Relaxed structures: Pm-3m RuAl(100) on F-43m GaP(110)

12 cells of RuAl(100) on 5 of GaP(110), with [01-3] along [1-11]; the film is strained by +2.0% and −3.8% in the plane and +1.2% along its normal. The learned potential PET-MAD placed the film on the substrate, for up to three pairs of terminations. DFT then relaxed up to 6 Å on each side of the interface, with the rest of the substrate held and the rest of the film rigid, and the same atoms of each slab alone.

The interface (48 Al, 50 Ga, 50 P and 48 Ru atoms), relaxed in r2SCAN+rVV10:
196
Lattice="-7.6854 5.4344 0 -3.8427 -10.8689 0 0 0 43.2" pbc="T T F"
P -3.849 -9.667 6.993
P -7.692 -4.232 6.993
P -3.849 -4.232 6.993
P -7.692 1.202 6.993
P -3.849 1.202 6.993
Ga -5.77 -8.53 7.593
Ga -9.613 -3.096 7.593
Ga -5.77 -3.096 7.593
Ga -1.927 -3.096 7.593
Ga -5.77 2.338 7.593
Ga -7.686 -5.433 9.043
Ga -3.843 -5.433 9.043
Ga -7.686 0.001 9.043
Ga -3.843 0.001 9.043
Ga 0 0.001 9.043
P -5.766 -6.791 9.129
P -9.609 -1.357 9.129
P -5.766 -1.357 9.129
P -1.924 -1.357 9.129
P -5.766 4.078 9.129
P -3.843 -9.533 11.02
P -7.686 -4.099 11.02
P -3.843 -4.099 11.02
P -7.686 1.336 11.02
P -3.843 1.336 11.02
Ga -5.763 -8.165 11.057
Ga -9.606 -2.731 11.057
Ga -5.763 -2.731 11.057
Ga -1.92 -2.731 11.057
Ga -5.763 2.704 11.057
P -5.764 -6.793 12.956
Ga -7.685 -5.434 12.956
Ga -3.843 -5.434 12.956
P -9.607 -1.359 12.956
P -5.764 -1.359 12.956
P -1.921 -1.359 12.956
Ga -7.685 0 12.956
Ga -3.843 0 12.956
Ga 0 0 12.956
P -5.764 4.076 12.956
P -3.843 -9.51 14.877
Ga -5.764 -8.152 14.877
P -7.685 -4.076 14.877
P -3.843 -4.076 14.877
Ga -9.607 -2.717 14.877
Ga -5.764 -2.717 14.877
Ga -1.921 -2.717 14.877
P -7.685 1.359 14.877
P -3.843 1.359 14.877
Ga -5.764 2.717 14.877
P -5.764 -6.793 16.799
Ga -7.685 -5.434 16.799
Ga -3.843 -5.434 16.799
P -9.607 -1.359 16.799
P -5.764 -1.359 16.799
P -1.921 -1.359 16.799
Ga -7.685 0 16.799
Ga -3.843 0 16.799
Ga 0 0 16.799
P -5.764 4.076 16.799
P -3.843 -9.51 18.72
Ga -5.764 -8.152 18.72
P -7.685 -4.076 18.72
P -3.843 -4.076 18.72
Ga -9.607 -2.717 18.72
Ga -5.764 -2.717 18.72
Ga -1.921 -2.717 18.72
P -7.685 1.359 18.72
P -3.843 1.359 18.72
Ga -5.764 2.717 18.72
P -5.76 -6.564 20.498
Ga -7.564 -0.232 20.454
Ga -3.747 -5.398 20.634
P -1.921 -1.367 20.619
Ga -3.939 -0.143 20.574
Ga -0.044 -0.017 20.571
P -9.641 -6.761 20.68
P -9.592 -1.424 20.68
Ga -7.741 -5.326 20.761
P -5.737 -1.61 20.791
P -4.078 -9.399 22.344
P -3.75 1.519 22.269
Ga -5.842 -7.796 22.391
P -7.633 1.045 22.361
Ga -5.833 2.498 22.393
Ga -1.706 -2.736 22.477
Ga -9.766 -2.781 22.63
P -3.601 -4.18 22.672
P -7.956 -4.285 23.008
Ga -5.277 -3.715 24.274
Ga -7.259 -0.297 24.342
Ga -4.239 -10.238 24.475
Ga -9.138 -5.659 24.469
Ga -2.297 -4.88 24.522
Ga -3.296 1.415 24.502
P -6.167 -6.706 24.633
P -1.339 -2.074 24.753
P -6.061 2.516 24.774
P -3.108 -7.534 24.865
P -4.28 -1.142 24.922
Ru -7.062 -4.77 25.646
Ru -4.284 -5.74 25.821
Ru -5.196 -8.402 25.898
Ru -8.038 -7.487 25.88
Ru -3.243 -2.966 25.939
Ru -6.146 -2.004 25.886
Ru -2.291 -0.313 25.924
Ru -8.049 1.605 25.906
Ru -7.121 4.247 25.867
Ru -10.026 -3.881 26.05
Ru -9.005 -1.197 25.958
Ru -5.233 0.69 25.951
Al -5.236 -3.877 27.405
Al -8.031 -3.009 27.415
Al -4.228 -10.216 27.512
Al -3.305 -7.488 27.53
Al -6.143 -6.569 27.467
Al -8.967 -5.714 27.474
Al -2.276 -4.82 27.469
Al -1.337 -2.087 27.54
Al -4.244 -1.182 27.542
Al -7.092 -0.254 27.516
Al -3.279 1.563 27.49
Al -6.165 2.484 27.552
Ru -4.233 -5.668 28.939
Ru -7.094 -4.783 28.932
Ru -5.199 -8.403 28.967
Ru -8.053 -7.503 28.966
Ru -9.972 -3.889 28.971
Ru -3.273 -3.002 28.955
Ru -6.151 -2.087 28.957
Ru -9.03 -1.186 28.963
Ru -2.308 -0.258 28.964
Ru -5.181 0.654 28.98
Ru -8.073 1.539 28.983
Ru -7.101 4.29 28.973
Al -4.228 -10.214 30.471
Al -3.271 -7.503 30.461
Al -6.144 -6.59 30.465
Al -9.018 -5.693 30.47
Al -2.304 -4.797 30.47
Al -5.189 -3.879 30.471
Al -8.062 -2.981 30.469
Al -1.351 -2.072 30.465
Al -4.227 -1.174 30.463
Al -7.105 -0.271 30.468
Al -3.266 1.549 30.476
Al -6.144 2.462 30.472
Ru -5.186 -8.412 31.965
Ru -8.069 -7.506 31.965
Ru -4.226 -5.694 31.965
Ru -7.108 -4.789 31.965
Ru -9.99 -3.883 31.965
Ru -3.265 -2.977 31.965
Ru -6.147 -2.071 31.965
Ru -9.029 -1.166 31.965
Ru -2.304 -0.26 31.965
Ru -5.186 0.646 31.965
Ru -8.069 1.551 31.965
Ru -7.108 4.269 31.965
Al -4.225 -10.223 33.432
Al -3.264 -7.506 33.432
Al -6.146 -6.6 33.432
Al -9.028 -5.695 33.432
Al -2.303 -4.789 33.432
Al -5.185 -3.883 33.432
Al -8.067 -2.977 33.432
Al -1.343 -2.072 33.432
Al -4.225 -1.166 33.432
Al -7.107 -0.26 33.432
Al -3.264 1.551 33.432
Al -6.146 2.457 33.432
Ru -5.186 -8.412 34.987
Ru -8.068 -7.506 34.987
Ru -4.225 -5.694 34.987
Ru -7.107 -4.789 34.987
Ru -9.99 -3.883 34.987
Ru -3.265 -2.977 34.987
Ru -6.147 -2.072 34.987
Ru -9.029 -1.166 34.987
Ru -2.304 -0.26 34.987
Ru -5.186 0.646 34.987
Ru -8.068 1.551 34.987
Ru -7.107 4.269 34.987
Al -4.224 -10.219 36.282
Al -3.263 -7.502 36.282
Al -6.145 -6.596 36.282
Al -9.027 -5.691 36.282
Al -2.303 -4.785 36.282
Al -5.185 -3.879 36.282
Al -8.067 -2.974 36.282
Al -1.342 -2.068 36.282
Al -4.224 -1.162 36.282
Al -7.106 -0.256 36.282
Al -3.263 1.555 36.282
Al -6.145 2.461 36.282

The strained slab of Pm-3m RuAl(100) alone (48 Al and 48 Ru atoms), relaxed in r2SCAN+rVV10:
96
Lattice="-7.6854 5.4344 0 -3.8427 -10.8689 0 0 0 24" pbc="T T F"
Ru -5.34 -8.157 6.876
Ru -7.928 -7.747 6.876
Ru -4.085 -5.935 6.876
Ru -7.261 -4.534 6.876
Ru -9.849 -4.122 6.876
Ru -3.419 -2.722 6.876
Ru -6.006 -2.311 6.876
Ru -9.183 -0.912 6.877
Ru -2.164 -0.5 6.876
Ru -5.34 0.9 6.877
Ru -7.928 1.31 6.876
Ru -7.261 4.524 6.876
Al -4.29 -10.115 8.378
Al -3.214 -7.599 8.379
Al -6.212 -6.492 8.378
Al -8.978 -5.788 8.378
Al -2.369 -4.68 8.378
Al -5.135 -3.976 8.378
Al -8.133 -2.869 8.378
Al -1.292 -2.165 8.378
Al -4.29 -1.058 8.378
Al -7.057 -0.353 8.378
Al -3.214 1.458 8.379
Al -6.212 2.566 8.378
Ru -5.209 -8.366 9.82
Ru -8.059 -7.536 9.82
Ru -4.216 -5.725 9.82
Ru -7.131 -4.743 9.82
Ru -9.98 -3.913 9.82
Ru -3.288 -2.931 9.819
Ru -6.137 -2.102 9.82
Ru -9.052 -1.12 9.82
Ru -2.294 -0.291 9.82
Ru -5.21 0.692 9.82
Ru -8.059 1.521 9.82
Ru -7.131 4.314 9.82
Al -4.246 -10.2 11.331
Al -3.258 -7.514 11.331
Al -6.167 -6.577 11.331
Al -9.022 -5.703 11.331
Al -2.325 -4.765 11.331
Al -5.179 -3.892 11.331
Al -8.088 -2.954 11.331
Al -1.337 -2.08 11.331
Al -4.246 -1.142 11.331
Al -7.101 -0.269 11.331
Al -3.258 1.543 11.331
Al -6.167 2.481 11.331
Ru -5.193 -8.404 12.809
Ru -8.075 -7.499 12.809
Ru -4.232 -5.687 12.809
Ru -7.114 -4.781 12.809
Ru -9.996 -3.875 12.809
Ru -3.272 -2.97 12.809
Ru -6.154 -2.064 12.809
Ru -9.036 -1.158 12.809
Ru -2.311 -0.253 12.809
Ru -5.193 0.653 12.809
Ru -8.075 1.559 12.809
Ru -7.114 4.276 12.809
Al -4.231 -10.216 14.276
Al -3.271 -7.499 14.276
Al -6.153 -6.593 14.276
Al -9.035 -5.687 14.276
Al -2.31 -4.781 14.276
Al -5.192 -3.876 14.276
Al -8.074 -2.97 14.276
Al -1.349 -2.064 14.276
Al -4.231 -1.159 14.276
Al -7.113 -0.253 14.276
Al -3.271 1.559 14.276
Al -6.153 2.465 14.276
Ru -5.193 -8.404 15.831
Ru -8.075 -7.499 15.831
Ru -4.232 -5.687 15.831
Ru -7.114 -4.781 15.831
Ru -9.996 -3.875 15.831
Ru -3.271 -2.97 15.831
Ru -6.153 -2.064 15.831
Ru -9.035 -1.158 15.831
Ru -2.311 -0.253 15.831
Ru -5.193 0.653 15.831
Ru -8.075 1.559 15.831
Ru -7.114 4.276 15.831
Al -4.231 -10.212 17.126
Al -3.27 -7.495 17.126
Al -6.152 -6.589 17.126
Al -9.034 -5.683 17.126
Al -2.309 -4.777 17.126
Al -5.191 -3.872 17.126
Al -8.073 -2.966 17.126
Al -1.349 -2.06 17.126
Al -4.231 -1.155 17.126
Al -7.113 -0.249 17.126
Al -3.27 1.563 17.126
Al -6.152 2.468 17.126
